Relaxed surfaces of Cs2HfSBr4 (P4/mmm)

Miller indices refer to the conventional cell with roughly a = 7.6 Å, c = 4.9 Å. A slab's termination, or an adsorbate's site, needn't be the most stable one. Unless it was free, the lattice is the bulk crystal's, which may come from another functional.

A (100) slab (16 Br, 8 Cs, 4 Hf and 4 S atoms), relaxed in r2SCAN+rVV10:
32
Lattice="7.7008 0 0 0 9.8536 0 0 0 31.7816" pbc="T T F"
Cs 0 7.39 8.539
Br 1.873 0.035 10.144
Br 5.828 0.035 10.144
Br 1.873 4.892 10.144
Br 5.828 4.892 10.144
Hf 0 0.018 12.041
Cs 3.85 2.463 12.039
Hf 0 4.909 12.041
S 0 7.39 12.028
Cs 3.85 7.39 12.047
S 0 2.463 12.128
Br 1.887 4.949 13.918
Br 5.813 4.949 13.918
Br 1.887 9.831 13.918
Br 5.813 9.831 13.918
Cs 0 2.463 15.876
Cs 0 7.39 15.906
Br 1.887 0.023 17.864
Br 5.813 0.023 17.864
Br 1.887 4.904 17.864
Br 5.813 4.904 17.864
Cs 3.85 2.463 19.735
Hf 0 4.944 19.741
S 0 7.39 19.654
Cs 3.85 7.39 19.743
Hf 0 9.836 19.741
S 0 2.463 19.754
Br 1.873 4.962 21.638
Br 5.828 4.962 21.638
Br 1.873 9.818 21.638
Br 5.828 9.818 21.638
Cs 0 2.463 23.243

A (110) slab (24 Br, 12 Cs, 6 Hf and 6 S atoms), relaxed in r2SCAN+rVV10:
48
Lattice="9.8536 0 0 0 10.8906 0 0 0 32.7159" pbc="T T F"
Br 0 5.445 8.229
Br 4.927 5.445 8.229
Cs 2.463 2.927 8.469
Cs 7.39 7.964 8.469
Br 5.042 2.784 10.865
Br 9.738 2.784 10.865
Hf 0 5.445 10.898
Hf 4.927 5.445 10.898
Br 0.116 8.107 10.865
Br 4.811 8.107 10.865
S 2.463 5.325 10.965
S 7.39 5.566 10.965
Cs 2.463 2.717 13.599
Br 0 5.445 13.563
Br 4.927 5.445 13.563
Cs 7.39 8.173 13.599
Br 0 0 13.695
Br 4.927 0 13.695
Cs 7.39 2.735 13.658
Cs 2.463 8.156 13.658
Hf 0 0 16.358
Hf 4.927 0 16.358
S 7.39 0.033 16.358
Br 0.036 2.662 16.358
Br 4.891 2.662 16.358
Br 4.963 8.229 16.358
Br 9.818 8.229 16.358
S 2.463 10.857 16.358
Br 0 0 19.021
Br 4.927 0 19.021
Cs 2.463 2.717 19.117
Cs 7.39 2.735 19.058
Cs 2.463 8.156 19.058
Cs 7.39 8.173 19.117
Br 0 5.445 19.153
Br 4.927 5.445 19.153
S 2.463 5.325 21.751
Hf 0 5.445 21.818
Hf 4.927 5.445 21.818
S 7.39 5.566 21.751
Br 5.042 2.784 21.851
Br 9.738 2.784 21.851
Br 0.116 8.107 21.851
Br 4.811 8.107 21.851
Cs 2.463 2.927 24.247
Cs 7.39 7.964 24.247
Br 0 5.445 24.486
Br 4.927 5.445 24.486

A (101) slab (24 Br, 12 Cs, 6 Hf and 6 S atoms), relaxed in r2SCAN+rVV10:
48
Lattice="7.7008 0 0 0 18.284 0 0 0 28.8304" pbc="T T F"
S 0 0.885 8.151
Cs 3.85 1.182 8.163
Br 1.869 4.024 9.114
Br 5.832 4.024 9.114
Br 1.81 13.231 9.15
Br 5.891 13.231 9.15
Hf 0 2.315 9.93
Cs 0 6.924 10.194
Cs 0 16.284 10.253
Hf 0 11.953 10.486
Br 1.791 10.087 10.891
Br 5.91 10.087 10.891
Br 1.893 0.972 11.286
Br 5.808 0.972 11.286
S 0 3.891 12.236
Cs 3.85 3.907 12.252
Cs 3.85 12.965 12.292
S 0 13.038 12.484
Br 1.875 6.891 13.323
Br 5.825 6.891 13.323
Br 1.879 15.954 13.407
Br 5.822 15.954 13.407
Hf 0 5.176 14.148
Cs 0 0.739 14.415
Cs 0 9.881 14.415
Hf 0 14.587 14.682
Br 1.879 3.809 15.423
Br 5.822 3.809 15.423
Br 1.875 12.871 15.507
Br 5.825 12.871 15.507
S 0 6.724 16.346
Cs 3.85 6.798 16.539
S 0 15.872 16.594
Cs 3.85 15.856 16.578
Br 1.893 0.506 17.544
Br 5.808 0.506 17.544
Br 1.791 9.675 17.94
Br 5.91 9.675 17.94
Hf 0 7.81 18.344
Cs 0 3.478 18.577
Cs 0 12.839 18.636
Hf 0 17.448 18.9
Br 1.81 6.532 19.68
Br 5.891 6.532 19.68
Br 1.869 15.739 19.716
Br 5.832 15.739 19.716
Cs 3.85 0.296 20.667
S 0 0.594 20.679

A (201) slab (32 Br, 16 Cs, 8 Hf and 8 S atoms), relaxed in r2SCAN+rVV10:
64
Lattice="12.5058 0 0 0 15.4016 0 0 0 28.5152" pbc="T T F"
Br 8.459 9.51 8.014
Br 8.541 1.888 8.148
Br 8.7 5.899 8.107
Cs 5.709 11.85 8.172
Br 8.749 13.565 8.19
Cs 11.601 0.192 8.279
S 5.38 15.203 8.408
Hf 7.337 0.03 9.556
Hf 7.98 7.665 9.768
Br 6.261 9.438 10.806
Br 6.449 5.879 10.916
S 9.649 0.049 11.147
Cs 9.55 3.811 11.091
Cs 9.679 11.518 11.052
Br 0.305 13.561 11.112
Br 0.325 1.9 11.225
Br 0.187 5.811 11.205
Br 0.347 9.545 11.238
Cs 3.471 0.013 11.323
Br 6.53 1.845 11.307
S 9.682 7.82 11.271
Br 6.662 13.461 11.315
Cs 3.306 7.502 11.425
Hf 11.48 0.003 12.56
Hf 11.806 7.696 12.822
Br 10.437 5.832 14.137
Br 10.48 13.469 14.091
Br 10.517 1.861 14.203
Cs 7.305 7.72 14.196
Br 10.53 9.601 14.164
Cs 1.116 11.571 14.225
S 1.047 15.333 14.203
Cs 7.362 0.019 14.319
Cs 1.046 3.87 14.291
S 1.115 7.633 14.312
Br 4.151 9.562 14.312
Br 4.138 1.9 14.351
Br 4.187 5.768 14.424
Br 4.231 13.533 14.379
Hf 2.862 15.397 15.693
Hf 3.188 7.704 15.955
Cs 11.361 15.203 17.09
S 4.985 0.119 17.245
Br 8.006 5.76 17.201
Cs 11.196 7.713 17.192
Br 8.138 9.546 17.208
Br 1.815 1.844 17.277
Br 1.836 9.601 17.29
Br 1.975 13.512 17.311
Br 1.857 5.86 17.404
S 5.019 7.749 17.368
Cs 5.118 11.512 17.424
Cs 4.989 3.818 17.463
Br 8.218 13.58 17.6
Br 8.407 1.737 17.709
Hf 6.688 15.366 18.747
Hf 7.331 7.731 18.959
S 9.288 7.503 20.108
Cs 3.067 7.893 20.236
Cs 8.959 4.149 20.343
Br 5.918 5.864 20.326
Br 6.127 9.589 20.367
Br 5.968 13.6 20.408
Br 6.209 1.809 20.502

A (100) slab (24 Br, 12 Cs, 6 Hf and 6 S atoms), relaxed in r2SCAN+rVV10 with the first 18 atoms held:
48
Lattice="7.7008 0 0 0 9.8536 0 0 0 39.4824" pbc="T T F"
Cs 0 2.463 15.891
Cs 0 7.39 15.891
Br 1.882 0 17.859
Br 5.819 0 17.859
Br 1.882 4.927 17.859
Br 5.819 4.927 17.859
Hf 0 0 19.741
S 0 2.463 19.741
Cs 3.85 2.463 19.741
Hf 0 4.927 19.741
S 0 7.39 19.741
Cs 3.85 7.39 19.741
Br 1.882 0 21.623
Br 5.819 0 21.623
Br 1.882 4.927 21.623
Br 5.819 4.927 21.623
Cs 0 2.463 23.592
Cs 0 7.39 23.592
Cs 0 7.39 8.539
Br 1.873 0.035 10.144
Br 5.828 0.035 10.144
Br 1.873 4.892 10.144
Br 5.828 4.892 10.144
Hf 0 0.018 12.041
Cs 3.85 2.463 12.039
Hf 0 4.909 12.041
S 0 7.39 12.028
Cs 3.85 7.39 12.047
S 0 2.463 12.128
Br 1.887 4.949 13.918
Br 5.813 4.949 13.918
Br 1.887 9.831 13.918
Br 5.813 9.831 13.918
Br 1.887 0.023 25.565
Br 5.813 0.023 25.565
Br 1.887 4.904 25.565
Br 5.813 4.904 25.565
Cs 3.85 2.463 27.436
Hf 0 4.944 27.442
S 0 7.39 27.355
Cs 3.85 7.39 27.444
Hf 0 9.836 27.442
S 0 2.463 27.455
Br 1.873 4.962 29.338
Br 5.828 4.962 29.338
Br 1.873 9.818 29.338
Br 5.828 9.818 29.338
Cs 0 2.463 30.944
